Relaxed structures from a DFT study of SiHMe3 adsorbed on bare α-quartz SiO2(0001), closed by siloxane bridges

They can include metastable forms and reference structures, such as a clean host or a free molecule. Learned potentials proposed many of the starting structures, and made any amorphous part.

A slab (C3H24O77Si36), relaxed in r2SCAN+rVV10 with the first 56 atoms held:
140
Lattice="12.8783 0 0 -6.4392 11.153 0 0 0 29" pbc="T T F"
O 4.898 0.035 5
H 0.004 0.703 5.009
O 0.299 1.628 5
H 8.283 2.296 5.009
O 8.578 3.221 5
H 3.683 3.89 5.009
O 3.978 4.815 5
H -0.916 5.483 5.009
O -0.621 6.408 5
H 7.363 7.076 5.009
O 7.658 8.001 5
H 2.764 8.669 5.009
O 3.058 9.595 5
H -1.836 10.263 5.009
H 6.634 0.006 5.192
H 2.035 1.599 5.192
H 10.314 3.192 5.192
H 5.714 4.786 5.192
H 1.115 6.379 5.192
H -3.485 7.972 5.192
H 4.794 9.565 5.192
O 7.541 0.274 5.441
O 2.942 1.867 5.441
O -1.658 3.46 5.441
O 6.621 5.053 5.441
O 2.022 6.647 5.441
O -2.578 8.24 5.441
O 5.701 9.833 5.441
Si 4.106 0.968 6.098
Si -0.493 2.562 6.098
Si 7.786 4.155 6.098
Si 3.187 5.748 6.098
Si -1.413 7.341 6.098
Si 6.866 8.935 6.098
Si 2.267 10.528 6.098
O 9.677 0.513 6.697
O 5.077 2.107 6.697
O 0.478 3.7 6.697
O 8.757 5.293 6.697
O 4.157 6.887 6.697
O -0.442 8.48 6.697
O -5.042 10.073 6.697
O -0.869 1.538 7.291
O 7.41 3.131 7.291
O 2.81 4.724 7.291
O -1.789 6.317 7.291
O 6.49 7.911 7.291
O 1.891 9.504 7.291
O -2.709 11.097 7.291
Si 10.744 0.739 7.89
Si 6.144 2.333 7.89
Si 1.545 3.926 7.89
Si -3.054 5.519 7.89
Si 5.224 7.113 7.89
Si 0.625 8.706 7.89
Si -3.974 10.299 7.89
O 6.542 0.88 8.458
O 1.944 2.474 8.457
O 10.223 4.066 8.457
O 5.629 5.661 8.453
O 1.024 7.252 8.453
O -3.574 8.847 8.458
O 4.708 10.44 8.456
O 10.151 1.573 9.133
O 5.556 3.168 9.134
O 0.953 4.761 9.133
O -3.644 6.355 9.134
O 4.635 7.947 9.135
O 0.036 9.54 9.135
O -4.567 11.134 9.133
Si 1.86 1.48 9.718
Si 10.138 3.073 9.718
Si 5.546 4.67 9.715
Si 0.939 6.262 9.715
Si -3.657 7.854 9.72
Si 4.624 9.449 9.718
Si 0.022 11.041 9.72
O 7.704 0.245 10.69
O 0.55 1.587 10.67
O 3.106 1.833 10.687
O 8.826 3.179 10.668
O -1.496 3.424 10.689
O 4.23 4.778 10.659
O 6.786 5.024 10.69
O -0.371 6.371 10.666
O 2.184 6.619 10.683
O 7.909 7.958 10.67
O -2.414 8.21 10.691
O 3.311 9.559 10.665
O 5.867 9.803 10.69
O -1.29 11.145 10.67
Si 7.832 0.319 12.305
Si 0.508 1.435 12.296
Si 3.233 1.91 12.302
Si 8.786 3.027 12.294
Si -1.368 3.504 12.304
Si 4.188 4.62 12.281
Si 6.911 5.098 12.305
Si -0.412 6.215 12.291
Si 2.312 6.694 12.298
Si 7.866 7.807 12.295
Si -2.287 8.285 12.306
Si 3.269 9.402 12.29
Si 5.992 9.879 12.306
Si -1.331 10.993 12.296
O 8.863 1.475 12.708
O 4.266 3.069 12.697
O -0.334 4.662 12.697
O 7.941 6.255 12.711
O 3.348 7.848 12.695
O -1.256 9.441 12.71
O -5.854 11.036 12.709
O 2.84 5.273 12.84
O 3.761 0.496 12.857
O 6.379 0.598 12.936
O -0.837 2.091 12.859
O 1.781 2.194 12.934
O 7.438 3.682 12.855
O 10.057 3.786 12.933
O 5.455 5.378 12.931
O -1.758 6.869 12.856
O 0.86 6.971 12.933
O 6.52 8.463 12.856
O -3.741 8.564 12.936
O 1.921 10.054 12.853
O 4.538 10.159 12.934
H 1.427 4.354 14.779
H 3.948 6.569 15.048
H 4.399 3.571 15.376
C 1.27 4.559 15.839
H 0.528 5.357 15.922
H 2.749 7.43 16.019
C 3.53 6.667 16.052
H 0.843 3.66 16.292
C 4.155 3.692 16.434
Si 2.871 5.031 16.684
H 4.328 7.038 16.699
H 3.801 2.726 16.803
H 5.083 3.928 16.96
H 2.605 5.17 18.146

A slab (C3H24O77Si36), relaxed in r2SCAN+rVV10 with the first 56 atoms held:
140
Lattice="12.8783 0 0 -6.4392 11.153 0 0 0 29" pbc="T T F"
O 4.898 0.035 5
H 0.004 0.703 5.009
O 0.299 1.628 5
H 8.283 2.296 5.009
O 8.578 3.221 5
H 3.683 3.89 5.009
O 3.978 4.815 5
H -0.916 5.483 5.009
O -0.621 6.408 5
H 7.363 7.076 5.009
O 7.658 8.001 5
H 2.764 8.669 5.009
O 3.058 9.595 5
H -1.836 10.263 5.009
H 6.634 0.006 5.192
H 2.035 1.599 5.192
H 10.314 3.192 5.192
H 5.714 4.786 5.192
H 1.115 6.379 5.192
H -3.485 7.972 5.192
H 4.794 9.565 5.192
O 7.541 0.274 5.441
O 2.942 1.867 5.441
O -1.658 3.46 5.441
O 6.621 5.053 5.441
O 2.022 6.647 5.441
O -2.578 8.24 5.441
O 5.701 9.833 5.441
Si 4.106 0.968 6.098
Si -0.493 2.562 6.098
Si 7.786 4.155 6.098
Si 3.187 5.748 6.098
Si -1.413 7.341 6.098
Si 6.866 8.935 6.098
Si 2.267 10.528 6.098
O 9.677 0.513 6.697
O 5.077 2.107 6.697
O 0.478 3.7 6.697
O 8.757 5.293 6.697
O 4.157 6.887 6.697
O -0.442 8.48 6.697
O -5.042 10.073 6.697
O -0.869 1.538 7.291
O 7.41 3.131 7.291
O 2.81 4.724 7.291
O -1.789 6.317 7.291
O 6.49 7.911 7.291
O 1.891 9.504 7.291
O -2.709 11.097 7.291
Si 10.744 0.739 7.89
Si 6.144 2.333 7.89
Si 1.545 3.926 7.89
Si -3.054 5.519 7.89
Si 5.224 7.113 7.89
Si 0.625 8.706 7.89
Si -3.974 10.299 7.89
O 6.542 0.88 8.458
O 1.944 2.474 8.458
O 10.222 4.066 8.458
O 5.629 5.661 8.454
O 1.025 7.252 8.453
O -3.575 8.847 8.459
O 4.708 10.44 8.457
O 10.149 1.573 9.132
O 5.556 3.169 9.134
O 0.953 4.761 9.133
O -3.644 6.355 9.134
O 4.635 7.947 9.135
O 0.036 9.541 9.135
O -4.567 11.134 9.132
Si 1.86 1.48 9.718
Si 10.137 3.072 9.718
Si 5.545 4.67 9.716
Si 0.94 6.262 9.716
Si -3.658 7.854 9.72
Si 4.624 9.448 9.719
Si 0.023 11.041 9.72
O 7.705 0.244 10.69
O 0.55 1.586 10.67
O 3.106 1.832 10.687
O 8.826 3.179 10.668
O -1.496 3.422 10.688
O 4.229 4.777 10.66
O 6.785 5.024 10.691
O -0.372 6.372 10.665
O 2.183 6.617 10.685
O 7.909 7.957 10.67
O -2.415 8.211 10.691
O 3.311 9.557 10.667
O 5.867 9.802 10.69
O -1.289 11.144 10.671
Si 7.832 0.318 12.305
Si 0.508 1.434 12.295
Si 3.234 1.909 12.301
Si 8.785 3.026 12.294
Si -1.369 3.503 12.303
Si 4.187 4.62 12.283
Si 6.91 5.098 12.306
Si -0.413 6.214 12.29
Si 2.311 6.692 12.299
Si 7.866 7.806 12.296
Si -2.288 8.284 12.306
Si 3.268 9.4 12.292
Si 5.992 9.878 12.306
Si -1.331 10.992 12.296
O 8.863 1.475 12.708
O 4.266 3.068 12.698
O -0.335 4.661 12.694
O 7.94 6.255 12.712
O 3.347 7.846 12.697
O -1.256 9.44 12.711
O -5.855 11.035 12.709
O 2.838 5.272 12.843
O 3.762 0.495 12.857
O 6.379 0.597 12.936
O -0.837 2.09 12.858
O 1.781 2.192 12.933
O 7.438 3.681 12.856
O 10.056 3.786 12.933
O 5.454 5.377 12.933
O -1.759 6.868 12.855
O 0.859 6.969 12.934
O 6.519 8.462 12.857
O -3.742 8.564 12.937
O 1.921 10.053 12.854
O 4.538 10.158 12.935
H 1.377 4.235 14.749
H 3.718 6.589 15.118
H 4.391 3.626 15.386
C 1.197 4.358 15.818
H 0.378 5.071 15.942
C 3.265 6.637 16.111
H 2.419 7.327 16.063
H 0.861 3.396 16.211
C 4.135 3.717 16.445
Si 2.74 4.939 16.701
H 3.866 2.722 16.805
H 4.008 7.07 16.784
H 5.038 4.029 16.974
H 2.442 5.022 18.161

A slab (C3H24O77Si36), relaxed in r2SCAN+rVV10 with the first 56 atoms held:
140
Lattice="12.8783 0 0 -6.4392 11.153 0 0 0 29" pbc="T T F"
O 4.898 0.035 5
H 0.004 0.703 5.009
O 0.299 1.628 5
H 8.283 2.296 5.009
O 8.578 3.221 5
H 3.683 3.89 5.009
O 3.978 4.815 5
H -0.916 5.483 5.009
O -0.621 6.408 5
H 7.363 7.076 5.009
O 7.658 8.001 5
H 2.764 8.669 5.009
O 3.058 9.595 5
H -1.836 10.263 5.009
H 6.634 0.006 5.192
H 2.035 1.599 5.192
H 10.314 3.192 5.192
H 5.714 4.786 5.192
H 1.115 6.379 5.192
H -3.485 7.972 5.192
H 4.794 9.565 5.192
O 7.541 0.274 5.441
O 2.942 1.867 5.441
O -1.658 3.46 5.441
O 6.621 5.053 5.441
O 2.022 6.647 5.441
O -2.578 8.24 5.441
O 5.701 9.833 5.441
Si 4.106 0.968 6.098
Si -0.493 2.562 6.098
Si 7.786 4.155 6.098
Si 3.187 5.748 6.098
Si -1.413 7.341 6.098
Si 6.866 8.935 6.098
Si 2.267 10.528 6.098
O 9.677 0.513 6.697
O 5.077 2.107 6.697
O 0.478 3.7 6.697
O 8.757 5.293 6.697
O 4.157 6.887 6.697
O -0.442 8.48 6.697
O -5.042 10.073 6.697
O -0.869 1.538 7.291
O 7.41 3.131 7.291
O 2.81 4.724 7.291
O -1.789 6.317 7.291
O 6.49 7.911 7.291
O 1.891 9.504 7.291
O -2.709 11.097 7.291
Si 10.744 0.739 7.89
Si 6.144 2.333 7.89
Si 1.545 3.926 7.89
Si -3.054 5.519 7.89
Si 5.224 7.113 7.89
Si 0.625 8.706 7.89
Si -3.974 10.299 7.89
O 6.542 0.881 8.459
O 1.944 2.474 8.459
O 10.222 4.066 8.458
O 5.626 5.661 8.456
O 1.028 7.255 8.457
O -3.575 8.847 8.459
O 4.708 10.441 8.458
O 10.147 1.572 9.131
O 5.555 3.168 9.134
O 0.953 4.762 9.133
O -3.644 6.354 9.134
O 4.634 7.948 9.134
O 0.034 9.541 9.133
O -4.566 11.134 9.133
Si 1.861 1.481 9.719
Si 10.135 3.071 9.717
Si 5.543 4.668 9.717
Si 0.942 6.262 9.719
Si -3.658 7.854 9.72
Si 4.623 9.448 9.719
Si 0.022 11.041 9.72
O 7.704 0.242 10.69
O 0.551 1.586 10.672
O 3.106 1.833 10.69
O 8.824 3.178 10.668
O -1.498 3.419 10.687
O 4.229 4.774 10.663
O 6.785 5.023 10.69
O -0.375 6.372 10.663
O 2.181 6.613 10.695
O 7.908 7.958 10.67
O -2.416 8.21 10.691
O 3.31 9.558 10.666
O 5.866 9.801 10.691
O -1.29 11.144 10.671
Si 7.832 0.315 12.305
Si 0.508 1.433 12.297
Si 3.234 1.909 12.304
Si 8.784 3.025 12.293
Si -1.37 3.502 12.301
Si 4.186 4.619 12.287
Si 6.909 5.098 12.305
Si -0.415 6.214 12.287
Si 2.31 6.689 12.312
Si 7.865 7.806 12.295
Si -2.289 8.283 12.306
Si 3.267 9.396 12.291
Si 5.991 9.878 12.306
Si -1.331 10.99 12.296
O 8.862 1.474 12.708
O 4.266 3.067 12.703
O -0.336 4.66 12.691
O 7.94 6.254 12.71
O 3.35 7.844 12.696
O -1.257 9.439 12.711
O -5.856 11.035 12.711
O 2.833 5.263 12.846
O 3.762 0.495 12.858
O 6.379 0.594 12.937
O -0.836 2.091 12.86
O 1.781 2.191 12.938
O 7.438 3.682 12.856
O 10.056 3.784 12.932
O 5.454 5.378 12.932
O -1.762 6.865 12.854
O 0.853 6.971 12.935
O 6.52 8.462 12.858
O -3.742 8.562 12.937
O 1.92 10.051 12.854
O 4.536 10.157 12.934
H 1.099 4.255 14.908
H 4.094 4.006 15.348
H 2.746 6.789 15.32
H 0.117 5.414 15.809
C 0.985 4.754 15.871
C 4.016 4.552 16.291
Si 2.536 5.698 16.317
H 4.951 5.097 16.439
H 0.77 3.989 16.623
H 3.935 3.81 17.089
C 2.364 6.484 18.006
H 1.514 7.169 18.041
H 3.259 7.052 18.271
H 2.211 5.724 18.776
